Relaxed structures from a DFT study of a free-standing (011) film of 8 cation layers cut from polar orthorhombic (Pca21) Hf0.5Zr0.5O2; polar axis c, Hf and Zr in alternate planes, with 1 × (F⁻ added on the positive face and O replaced by F on the negative face) per 37 Å² cell

They can include metastable forms, forms that only their symmetry keeps from distorting, and reference structures, such as a clean host or a free molecule. Many lattices were held, and may come from another functional. Learned potentials proposed many of the starting structures, and made any amorphous part.

A film (2 F, 8 Hf, 31 O and 8 Zr atoms), relaxed in r2SCAN+rVV10:
49
Lattice="5.2481 0 0 0.0182 7.1418 0 0 0 29" pbc="T T F"
F 5.218 6.735 7.024
O 4.009 1.713 8.725
Hf 0.1 0.15 8.84
O 1.32 1.796 8.805
O 3.516 4.406 9.213
O 0.846 5.273 9.218
Zr 5.244 3.38 9.277
Hf 2.744 1.652 10.351
O 3.945 6.939 10.364
Zr 2.448 5.347 10.555
O 1.296 0.143 10.702
O 4.432 2.694 11.041
O 1.626 3.347 10.993
O 3.866 5.114 12.231
Zr 5.042 7.047 12.274
O 3.198 0.957 12.53
O 1.246 5.426 12.517
Hf 0.155 3.596 12.582
O 0.624 1.555 13.136
O 3.983 3.349 14.071
Hf 2.785 5.219 14.076
Zr 2.437 1.706 14.226
O 1.391 3.633 14.326
O 4.526 6.396 14.324
O 1.909 6.864 14.89
O 3.816 1.544 15.854
Zr 5.043 3.399 15.967
Hf 0.139 7.107 16.012
O 1.186 1.812 16.129
O 3.251 4.587 16.101
O 0.615 5.124 16.638
O 3.984 6.885 17.591
Hf 2.738 1.637 17.677
Zr 2.397 5.257 17.779
O 1.343 0.026 17.913
O 4.468 2.835 17.971
O 1.828 3.292 18.435
O 3.777 5.109 19.409
Zr 5.045 6.938 19.409
O 3.277 1.008 19.64
O 1.161 5.355 19.714
Hf 0.041 3.5 19.797
O 0.613 1.498 20.189
O 3.827 3.276 21.244
Hf 2.653 5.123 21.162
Zr 2.352 1.668 21.26
F 4.574 6.209 21.406
O 1.369 3.564 21.511
O 2.203 6.942 21.976

A film (2 F, 8 Hf, 31 O and 8 Zr atoms), relaxed in r2SCAN+rVV10:
49
Lattice="5.2481 0 0 0.0182 7.1418 0 0 0 30.2" pbc="T T F"
F 5.207 6.746 7.011
O 3.986 1.722 8.712
Hf 0.078 0.161 8.828
O 1.297 1.806 8.792
O 3.491 4.415 9.2
O 0.82 5.284 9.21
Zr 5.22 3.391 9.264
Hf 2.721 1.663 10.338
O 3.922 6.949 10.353
Zr 2.425 5.356 10.544
O 1.273 0.154 10.691
O 4.408 2.705 11.027
O 1.602 3.355 10.981
O 3.837 5.122 12.219
Zr 5.019 7.055 12.26
O 3.179 0.973 12.521
O 1.221 5.435 12.502
Hf 0.129 3.607 12.569
O 0.597 1.565 13.126
O 3.956 3.367 14.063
Hf 2.756 5.224 14.073
Zr 2.414 1.724 14.213
O 1.364 3.645 14.31
O 4.512 6.381 14.308
O 1.891 6.885 14.852
O 3.805 1.548 15.84
Zr 5.008 3.433 15.955
Hf 0.138 7.105 15.972
O 1.157 1.831 16.123
O 3.213 4.598 16.118
O 0.631 5.125 16.644
O 3.956 6.832 17.517
Hf 2.715 1.647 17.646
O 1.332 0.011 17.861
O 4.407 2.923 17.948
Zr 2.387 5.228 17.863
O 1.801 3.293 18.458
Zr 5.031 6.936 19.275
O 3.256 0.98 19.527
O 3.757 5.24 19.661
Hf 5.246 3.502 19.791
O 1.054 5.365 19.775
O 0.558 1.436 20.132
O 3.749 3.13 21.105
Zr 2.322 1.617 21.18
Hf 2.603 4.933 21.435
O 1.24 3.46 21.506
O 2.407 6.934 21.859
F 3.351 4.772 23.189
